Relaxed structures from a DFT study of one H2 molecule on free-standing monolayer h-BN with a six-atom hole (one ring) whose 6 rim atoms each carry one H

They can include metastable forms, forms that only their symmetry keeps from distorting, and reference structures, such as a clean host or a free molecule. Many lattices were held, and may come from another functional. Learned potentials proposed many of the starting structures, and made any amorphous part.

A sheet (33 B, 8 H and 33 N atoms), relaxed in r2SCAN+rVV10:
74
Lattice="14.9898 0 0 -7.4949 12.9816 0 0 0 14" pbc="T T F"
H 1.513 0.874 5.598
B 2.545 1.468 5.718
N 3.768 0.735 5.775
B 5.02 1.453 5.837
N 2.522 2.892 5.79
B 1.266 3.62 5.835
B 3.77 3.617 5.843
N -4.929 11.516 5.798
H -5.8 12.019 5.764
B -3.724 12.265 5.801
N 6.264 0.729 5.879
B 7.511 1.45 5.917
H 0.017 1.944 5.851
N 5.016 2.893 5.854
N 7.511 2.893 5.919
N 0.017 2.951 5.862
B -1.233 3.619 5.912
B 6.264 3.614 5.896
B 8.758 3.614 5.94
N -1.236 5.061 5.915
N 1.269 5.062 5.87
N 3.766 5.056 5.881
N 6.263 5.055 5.913
N 8.759 5.055 5.935
N 11.256 5.056 5.94
B -2.483 5.779 5.927
B 0.016 5.779 5.899
B 2.515 5.779 5.886
B 5.013 5.776 5.909
B 7.511 5.774 5.927
B 10.008 5.776 5.934
N -2.482 7.219 5.919
N 0.016 7.22 5.913
N 2.514 7.219 5.916
N 5.012 7.216 5.933
N 7.511 7.215 5.929
N 10.009 7.216 5.919
B -3.73 7.938 5.908
B -1.233 7.94 5.914
B 1.264 7.94 5.922
B 3.762 7.937 5.935
B 6.261 7.932 5.938
B 8.76 7.933 5.913
N -3.728 9.376 5.881
N -1.232 9.382 5.905
N 1.263 9.381 5.938
N 6.266 9.377 5.95
N 8.755 9.377 5.887
B -4.975 10.099 5.854
B -2.48 10.103 5.878
B 0.016 10.103 5.921
B 7.51 10.072 5.908
H 7.509 11.268 5.887
N -2.475 11.546 5.852
N 0.015 11.546 5.919
B -1.23 12.267 5.882
B 1.262 12.267 5.95
N 8.757 0.729 5.951
N 11.255 0.734 5.997
H 13.516 0.867 6.007
B 10.002 1.452 5.97
B 12.479 1.465 5.987
N 10.006 2.893 5.959
N 12.501 2.89 5.954
B 11.252 3.617 5.953
N 3.759 9.375 5.96
B 2.511 10.102 5.96
B 5.006 10.098 5.98
N 2.506 11.545 5.976
N 4.959 11.514 6.025
H 5.831 12.017 6.043
B 3.756 12.263 6.003
H -6.502 12.8 8.168
H 0.477 0.301 8.402

A sheet (33 B, 8 H and 33 N atoms), relaxed in r2SCAN+rVV10:
74
Lattice="14.9898 0 0 -7.4949 12.9816 0 0 0 14" pbc="T T F"
H 1.497 0.857 5.692
N 3.754 0.721 5.811
B 2.531 1.453 5.778
N 2.509 2.878 5.835
H 7.497 11.253 5.827
N -4.942 11.502 5.823
H -5.813 12.006 5.81
B -3.737 12.251 5.823
N 6.252 0.715 5.876
N 8.745 0.715 5.918
N 11.243 0.721 5.935
H 13.502 0.853 5.911
B 5.007 1.439 5.855
B 7.498 1.436 5.903
B 9.99 1.438 5.928
B 12.466 1.452 5.922
H 0.005 1.932 5.864
N 0.004 2.938 5.882
N 5.003 2.88 5.874
N 7.498 2.878 5.911
N 9.993 2.88 5.928
N 12.488 2.877 5.92
B -1.246 3.606 5.906
B 1.254 3.607 5.867
B 3.757 3.603 5.872
B 6.251 3.6 5.902
B 8.745 3.6 5.923
B 11.239 3.603 5.926
N -1.249 5.048 5.915
N 1.256 5.048 5.895
N 3.753 5.043 5.901
N 6.25 5.041 5.917
N 8.747 5.041 5.925
N 11.243 5.043 5.924
B -2.496 5.765 5.918
B 0.004 5.765 5.908
B 2.503 5.765 5.903
B 5.001 5.762 5.915
B 7.498 5.76 5.921
B 9.996 5.762 5.921
N -2.495 7.205 5.909
N 0.003 7.206 5.912
N 2.501 7.205 5.917
N 5 7.202 5.925
N 7.498 7.201 5.918
N 9.997 7.202 5.91
B -3.743 7.924 5.897
B -1.245 7.926 5.905
B 1.252 7.926 5.915
B 3.749 7.924 5.923
B 6.248 7.918 5.921
B 8.748 7.919 5.902
N -3.74 9.362 5.872
N -1.245 9.368 5.892
N 1.251 9.367 5.915
N 3.746 9.362 5.928
N 6.253 9.362 5.915
N 8.743 9.363 5.873
B -4.988 10.085 5.854
B -2.493 10.088 5.87
B 0.003 10.089 5.9
B 2.499 10.088 5.925
B 4.993 10.085 5.935
B 7.498 10.057 5.871
N -2.487 11.532 5.851
N 0.003 11.532 5.894
N 2.494 11.531 5.928
B 3.744 12.25 5.943
B -1.243 12.253 5.872
B 1.25 12.253 5.913
N 4.947 11.502 5.961
H 5.819 12.004 5.973
H 0.003 0.324 8.149
H -7.029 12.747 8.308

A sheet (33 B, 8 H and 33 N atoms), relaxed in r2SCAN+rVV10:
74
Lattice="14.9898 0 0 -7.4949 12.9816 0 0 0 14" pbc="T T F"
H -7.287 12.87 5.774
H 6.961 12.881 5.756
N 3.736 0.741 8.057
N 6.233 0.736 8.055
N 8.727 0.736 8.086
H 1.476 0.874 8.09
B 2.512 1.472 8.07
B 4.989 1.459 8.053
B 7.48 1.456 8.066
B 9.971 1.459 8.108
H -0.015 1.952 8.085
N 2.49 2.897 8.063
N 4.985 2.9 8.053
N 7.48 2.899 8.06
N 9.975 2.9 8.091
N 12.469 2.897 8.123
N -0.015 2.958 8.081
B -1.265 3.627 8.096
B 1.235 3.627 8.069
B 3.739 3.624 8.056
B 6.233 3.621 8.055
B 8.727 3.62 8.069
B 11.221 3.623 8.094
N -1.268 5.068 8.077
N 1.238 5.068 8.063
N 3.735 5.063 8.057
N 6.232 5.061 8.058
N 8.728 5.061 8.061
N 11.225 5.063 8.071
B -2.514 5.785 8.069
B -0.015 5.785 8.065
B 2.484 5.785 8.061
B 4.983 5.782 8.063
B 7.48 5.78 8.064
B 9.978 5.782 8.063
N -2.513 7.225 8.058
N -0.015 7.227 8.058
N 2.483 7.225 8.067
N 4.982 7.222 8.079
N 7.48 7.221 8.079
N 9.979 7.222 8.062
B -3.761 7.944 8.06
B -1.263 7.947 8.056
B 1.234 7.947 8.065
B 3.731 7.944 8.085
B 6.23 7.939 8.097
B 8.73 7.939 8.079
N -3.758 9.382 8.061
N -1.263 9.388 8.054
N 1.233 9.388 8.073
N 3.728 9.382 8.11
N 6.235 9.382 8.14
N 8.725 9.383 8.104
B -5.006 10.105 8.076
B -2.511 10.108 8.054
B -0.015 10.109 8.063
B 2.481 10.109 8.1
B 4.976 10.105 8.145
N -4.96 11.522 8.058
N -2.506 11.552 8.051
N -0.015 11.552 8.066
N 2.476 11.552 8.115
H -5.832 12.024 8.068
B -3.756 12.27 8.055
B -1.261 12.273 8.056
B 1.231 12.273 8.089
N 11.224 0.741 8.151
H 13.482 0.877 8.244
B 12.448 1.473 8.175
B 7.481 10.076 8.16
H 7.482 11.27 8.231
N 4.929 11.522 8.174
H 5.801 12.024 8.198
B 3.725 12.27 8.151
